Relaxed structures: P63mc CdS(0001)A on Fm-3m PbS(111)

4 cells of CdS(0001)A on 4 of PbS(111), with [2-1-10] along [01-1]; the film is strained by +1.3% and +1.3% in the plane and −1.3% along its normal. The learned potential PET-MAD placed the film on the substrate, for up to three pairs of terminations. DFT then relaxed up to 6 Å on each side of the interface, with the rest of the substrate held and the rest of the film rigid, and the same atoms of each slab alone.

The interface (28 Cd, 28 Pb and 56 S atoms), relaxed in r2SCAN+rVV10:
112
Lattice="4.2033 7.2804 0 -8.4066 0 0 0 0 60.48" pbc="T T F"
Pb -2.098 6.238 7.052
Pb 2.106 6.238 7.052
S -4.202 5.035 8.364
S 0.001 5.035 8.364
S -6.309 1.086 8.571
S -2.106 1.086 8.571
Pb -4.207 0.047 10.204
Pb -0.003 0.047 10.204
Pb -6.3 3.638 10.21
Pb -2.097 3.638 10.21
S -4.202 2.513 11.877
S 0.001 2.513 11.877
S -2.103 5.988 11.973
S 2.101 5.988 11.973
Pb -6.305 1.213 13.656
Pb -2.102 1.213 13.656
Pb -4.203 4.854 13.656
Pb 0 4.854 13.656
S -4.203 0 15.372
S 0 0 15.372
S -2.102 3.64 15.372
S 2.102 3.64 15.372
Pb -4.203 2.427 17.088
Pb 0 2.427 17.088
Pb -2.102 6.067 17.088
Pb 2.102 6.067 17.088
S -6.305 1.213 18.804
S -2.102 1.213 18.804
S -4.203 4.854 18.804
S 0 4.854 18.804
Pb -4.203 0 20.52
Pb 0 0 20.52
Pb -2.102 3.64 20.52
Pb 2.102 3.64 20.52
S -4.203 2.427 22.236
S 0 2.427 22.236
S -2.102 6.067 22.236
S 2.102 6.067 22.236
Pb -6.305 1.213 23.952
Pb -2.102 1.213 23.952
Pb -4.203 4.854 23.952
Pb 0 4.854 23.952
S -0.004 7.276 25.626
S -2.108 3.642 25.666
S 2.101 3.64 25.666
S 4.198 7.274 25.694
Pb -4.203 2.418 27.342
Pb -2.055 6.144 27.359
Pb 2.07 6.141 27.351
Pb -0.001 2.414 27.504
S -4.206 4.908 28.927
S -6.319 1.202 29.105
S -2.111 1.198 29.103
S -0.005 4.873 29.203
Pb -6.129 3.749 30.475
Pb -2.271 3.745 30.464
Cd -6.313 0.701 31.623
Cd -2.119 0.704 31.624
S -4.218 2.027 32.354
S -0.014 2.205 32.451
S -2.326 5.735 32.648
Cd -0.019 4.871 32.653
S 2.283 5.74 32.653
Cd -4.23 2.188 34.85
Cd -0.026 2.144 34.999
Cd -2.207 5.885 35.189
Cd 2.149 5.884 35.195
S -0.027 4.625 35.806
S -6.309 1.034 35.854
S -2.146 1.035 35.854
S -4.23 4.543 35.885
Cd -6.325 0.989 38.391
Cd -2.121 0.989 38.391
Cd -4.223 4.629 38.391
Cd -0.02 4.629 38.391
S -4.222 2.202 39.178
S -0.019 2.202 39.178
S -2.121 5.842 39.178
S 2.083 5.842 39.178
Cd -4.221 2.202 41.727
Cd -0.018 2.202 41.727
Cd -2.119 5.842 41.727
Cd 2.084 5.842 41.727
S -6.323 0.988 42.515
S -2.12 0.988 42.515
S -4.222 4.629 42.515
S -0.018 4.629 42.515
Cd -6.325 0.989 45.063
Cd -2.121 0.989 45.063
Cd -4.223 4.629 45.063
Cd -0.02 4.629 45.063
S -4.222 2.202 45.85
S -0.019 2.202 45.85
S -2.121 5.842 45.85
S 2.083 5.842 45.85
Cd -4.221 2.202 48.398
Cd -0.018 2.202 48.398
Cd -2.119 5.842 48.398
Cd 2.084 5.842 48.398
S -6.331 0.994 49.103
S -2.11 0.994 49.103
S -0.018 4.618 49.104
S -4.222 4.63 49.321
Cd -6.502 1.097 51.611
Cd -1.954 1.109 51.615
Cd -0.027 4.428 51.618
Cd -4.234 4.648 51.925
S -4.226 2.11 52.517
S -2.034 5.896 52.525
S 1.974 5.899 52.516
S -0.017 2.202 52.685
Cd -0.034 7.072 53.455

The strained slab of P63mc CdS(0001)A alone (28 Cd and 28 S atoms), relaxed in r2SCAN+rVV10:
56
Lattice="4.2033 7.2804 0 -8.4066 0 0 0 0 34.56" pbc="T T F"
Cd -6.205 0.908 6.785
Cd -2.27 0.913 6.785
S -4.241 2.378 6.819
Cd -0.046 4.777 6.777
S -2.296 5.75 6.807
S 2.208 5.75 6.807
S -0.036 2.197 6.862
Cd -4.242 2.252 9.34
Cd -2.197 5.801 9.329
Cd 2.112 5.8 9.329
Cd -0.037 2.195 9.448
S -6.328 0.969 10.166
S -2.156 0.968 10.165
S -4.245 4.62 10.226
S -0.043 4.641 10.166
Cd -6.351 0.976 12.719
Cd -2.148 0.976 12.719
Cd -4.249 4.616 12.719
Cd -0.046 4.616 12.719
S -4.249 2.189 13.506
S -0.045 2.189 13.506
S -2.147 5.829 13.506
S 2.056 5.829 13.506
Cd -4.247 2.189 16.055
Cd -0.044 2.189 16.055
Cd -2.146 5.829 16.055
Cd 2.058 5.829 16.055
S -6.349 0.975 16.843
S -2.146 0.975 16.843
S -4.248 4.616 16.843
S -0.045 4.616 16.843
Cd -6.351 0.976 19.391
Cd -2.148 0.976 19.391
Cd -4.249 4.616 19.391
Cd -0.046 4.616 19.391
S -4.249 2.189 20.178
S -0.045 2.189 20.178
S -2.147 5.829 20.178
S 2.056 5.829 20.178
Cd -4.247 2.189 22.727
Cd -0.044 2.189 22.727
Cd -2.146 5.829 22.727
Cd 2.058 5.829 22.727
S -6.358 0.981 23.432
S -2.136 0.981 23.432
S -0.045 4.605 23.432
S -4.248 4.617 23.649
Cd -6.528 1.084 25.939
Cd -1.98 1.096 25.943
Cd -0.053 4.415 25.947
Cd -4.26 4.635 26.254
S -4.253 2.097 26.845
S 1.947 5.886 26.845
S -2.06 5.883 26.854
S -0.043 2.189 27.013
Cd -0.06 7.059 27.783

The interface (28 Cd, 28 Pb and 56 S atoms), relaxed in r2SCAN+rVV10:
112
Lattice="4.2033 7.2804 0 -8.4066 0 0 0 0 61.44" pbc="T T F"
Pb -2.098 6.238 6.933
Pb 2.106 6.238 6.933
S -4.202 5.035 8.245
S 0.001 5.035 8.245
S -6.309 1.086 8.452
S -2.106 1.086 8.452
Pb -4.207 0.047 10.085
Pb -0.003 0.047 10.085
Pb -6.3 3.638 10.091
Pb -2.097 3.638 10.091
S -4.202 2.513 11.759
S 0.001 2.513 11.759
S -2.103 5.988 11.854
S 2.101 5.988 11.854
Pb -6.305 1.213 13.537
Pb -2.102 1.213 13.537
Pb -4.203 4.854 13.537
Pb 0 4.854 13.537
S -4.203 0 15.253
S 0 0 15.253
S -2.102 3.64 15.253
S 2.102 3.64 15.253
Pb -4.203 2.427 16.969
Pb 0 2.427 16.969
Pb -2.102 6.067 16.969
Pb 2.102 6.067 16.969
S -6.305 1.213 18.685
S -2.102 1.213 18.685
S -4.203 4.854 18.685
S 0 4.854 18.685
Pb -4.203 0 20.401
Pb 0 0 20.401
Pb -2.102 3.64 20.401
Pb 2.102 3.64 20.401
S -4.203 2.427 22.117
S 0 2.427 22.117
S -2.102 6.067 22.117
S 2.102 6.067 22.117
Pb -6.305 1.213 23.833
Pb -2.102 1.213 23.833
Pb -4.203 4.854 23.833
Pb 0 4.854 23.833
S -2.092 3.716 25.518
S 2.078 3.717 25.516
S -0.002 7.231 25.534
S -4.203 7.22 25.622
Pb -2.112 6.043 27.242
Pb 2.124 6.044 27.25
Pb -0.003 2.346 27.325
Pb -4.21 2.36 27.27
S -6.281 1.299 28.925
S -2.151 1.301 28.922
S -4.21 4.773 28.955
S -0.001 4.723 29.164
Pb -6.3 3.475 30.374
Pb -2.11 3.478 30.374
S -0.015 1.888 32.035
Cd -6.496 0.756 33.425
Cd -1.94 0.76 33.428
Cd -0.016 4.083 33.493
S -0.012 6.726 34.011
Cd -4.226 4.312 34.307
S -4.217 6.725 34.532
S -6.3 3.078 34.559
S -2.143 3.086 34.552
Cd -0.013 6.75 36.694
Cd -6.338 3.093 37.077
Cd -2.096 3.093 37.071
Cd -4.217 6.771 37.058
S -6.32 0.677 37.757
S -2.117 0.677 37.757
S -4.218 4.317 37.757
S -0.015 4.317 37.757
Cd -6.321 0.676 40.305
Cd -2.118 0.676 40.305
Cd -4.219 4.316 40.305
Cd -0.016 4.316 40.305
S -6.321 3.103 41.092
S -2.117 3.103 41.092
S -4.219 6.743 41.092
S -0.015 6.743 41.092
Cd -6.32 3.104 43.641
Cd -2.117 3.104 43.641
Cd -4.218 6.744 43.641
Cd -0.015 6.744 43.641
S -6.32 0.677 44.429
S -2.117 0.677 44.429
S -4.218 4.317 44.429
S -0.015 4.317 44.429
Cd -6.321 0.676 46.977
Cd -2.118 0.676 46.977
Cd -4.219 4.316 46.977
Cd -0.016 4.316 46.977
S -6.321 3.103 47.764
S -2.117 3.103 47.764
S -4.219 6.743 47.764
S -0.015 6.743 47.764
Cd -6.324 3.086 50.309
Cd -2.121 3.101 50.31
Cd -4.212 6.75 50.31
Cd -0.031 6.748 50.31
S -6.324 0.674 51.042
S -2.122 0.683 51.095
S -4.216 4.31 51.087
S -0.025 4.31 51.088
Cd -2.124 0.2 53.585
Cd -6.328 0.671 53.611
Cd -4.632 4.543 53.577
Cd 0.391 4.549 53.579
S -6.326 3.043 54.522
S -4.178 6.764 54.523
S -0.068 6.765 54.519

The strained slab of P63mc CdS(0001)A alone (28 Cd and 28 S atoms), relaxed in r2SCAN+rVV10:
56
Lattice="4.2033 7.2804 0 -8.4066 0 0 0 0 35.84" pbc="T T F"
S -0.024 1.911 6.622
Cd -6.557 0.83 8.082
Cd -1.899 0.831 8.081
Cd -0.024 4.075 8.082
S -0.021 6.767 8.642
Cd -4.229 4.339 9.094
S -6.321 3.129 9.223
S -2.134 3.133 9.219
S -4.226 6.757 9.219
Cd -0.024 6.766 11.303
Cd -6.359 3.108 11.736
Cd -2.098 3.108 11.732
Cd -4.228 6.798 11.732
S -6.332 0.697 12.422
S -2.128 0.697 12.422
S -4.23 4.337 12.422
S -0.027 4.337 12.422
Cd -6.332 0.696 14.969
Cd -2.129 0.696 14.969
Cd -4.231 4.336 14.969
Cd -0.027 4.336 14.969
S -6.332 3.123 15.756
S -2.129 3.123 15.756
S -4.23 6.763 15.756
S -0.027 6.763 15.756
Cd -6.331 3.124 18.305
Cd -2.128 3.124 18.305
Cd -4.23 6.764 18.305
Cd -0.026 6.764 18.305
S -6.332 0.697 19.093
S -2.128 0.697 19.093
S -4.23 4.337 19.093
S -0.027 4.337 19.093
Cd -6.332 0.696 21.641
Cd -2.129 0.696 21.641
Cd -4.231 4.336 21.641
Cd -0.027 4.336 21.641
S -6.332 3.123 22.428
S -2.129 3.123 22.428
S -4.23 6.763 22.428
S -0.027 6.763 22.428
Cd -6.336 3.106 24.974
Cd -2.132 3.12 24.974
Cd -4.223 6.769 24.975
Cd -0.043 6.768 24.974
S -6.336 0.694 25.706
S -2.134 0.703 25.759
S -4.227 4.33 25.752
S -0.037 4.33 25.753
Cd -2.136 0.219 28.249
Cd -4.644 4.563 28.242
Cd 0.379 4.569 28.244
Cd -6.339 0.691 28.275
S -6.338 3.063 29.186
S -4.189 6.784 29.188
S -0.08 6.785 29.184
